Relaxed crystal structures

Pb2SeCl2 (P-3m1), relaxed in r2SCAN+rVV10:
{"group": "P-3m1", "cell": {"a": 4.411, "c": 8.721}, "sites": [["Pb", "2d", "1/3", "2/3", 0.2023], ["Se", "1a", 0, 0, 0], ["Cl", "2d", "1/3", "2/3", 0.6383]]}

NbSe2Cl2 (C2/m), relaxed in r2SCAN:
{"group": "C2/m", "cell": {"a": 6.398, "b": 11.462, "c": 7.326, "beta": 111.6}, "sites": [["Nb", "4g", 0, 0.1292, 0], ["Se", "4i", 0.3622, 0, 0.1373], ["Se", "4i", 0.1409, 0, 0.32], ["Cl", "8j", 0.2798, 0.2892, 0.2097]]}

Mo2SCl2 (Cmcm), relaxed in r2SCAN+rVV10:
{"group": "Cmcm", "cell": {"a": 16.324, "b": 6.564, "c": 11.919}, "sites": [["Mo", "8f", 0, 0.2569, 0.9407], ["Mo", "16h", 0.0805, 0.081, 0.1019], ["S", "8f", 0, 0.3829, 0.131], ["S", "4c", 0, 0.9014, 0.25], ["Cl", "16h", 0.1526, 0.2487, 0.9425], ["Cl", "8g", 0.1846, 0.1769, 0.25]]}

W2SCl2 (Cmcm), relaxed in r2SCAN+rVV10:
{"group": "Cmcm", "cell": {"a": 16.377, "b": 6.562, "c": 11.963}, "sites": [["W", "8f", 0, 0.258, 0.9409], ["W", "16h", 0.0804, 0.0802, 0.102], ["S", "8f", 0, 0.3844, 0.132], ["S", "4c", 0, 0.8996, 0.25], ["Cl", "16h", 0.1535, 0.2509, 0.943], ["Cl", "8g", 0.1848, 0.1722, 0.25]]}

Mo2SeCl2 (Cmcm), relaxed in r2SCAN+rVV10:
{"group": "Cmcm", "cell": {"a": 16.135, "b": 6.789, "c": 12.435}, "sites": [["Mo", "8f", 0, 0.25, 0.9449], ["Mo", "16h", 0.0818, 0.0759, 0.0987], ["Se", "8f", 0, 0.3883, 0.1334], ["Se", "4c", 0, 0.8909, 0.25], ["Cl", "16h", 0.1542, 0.2414, 0.9468], ["Cl", "8g", 0.1844, 0.157, 0.25]]}

TaS2Cl2 (P-1), relaxed in r2SCAN+rVV10:
{"group": "P-1", "cell": {"a": 6.235, "b": 6.355, "c": 7.058, "alpha": 90.28, "beta": 67.42, "gamma": 119.35}, "sites": [["Ta", "2i", 0.1288, 0.2561, -0.0002], ["S", "2i", 0.2132, 0.962, 0.1394], ["S", "2i", 0.8434, 0.9143, 0.321], ["Cl", "2i", 0.3539, 0.5236, 0.2254], ["Cl", "2i", 0.7723, 0.3565, 0.2255]]}

TaS2Cl2 (C2/m), relaxed in r2SCAN+rVV10:
{"group": "C2/m", "cell": {"a": 10.133, "b": 9.253, "c": 6.647, "beta": 126.07}, "sites": [["Ta", "4i", 0.0497, 0, 0.2482], ["S", "8j", 0.1215, 0.1907, 0.0719], ["Cl", "4h", 0, 0.1677, 0.5], ["Cl", "4i", 0.3305, 0, 0.5809]]}
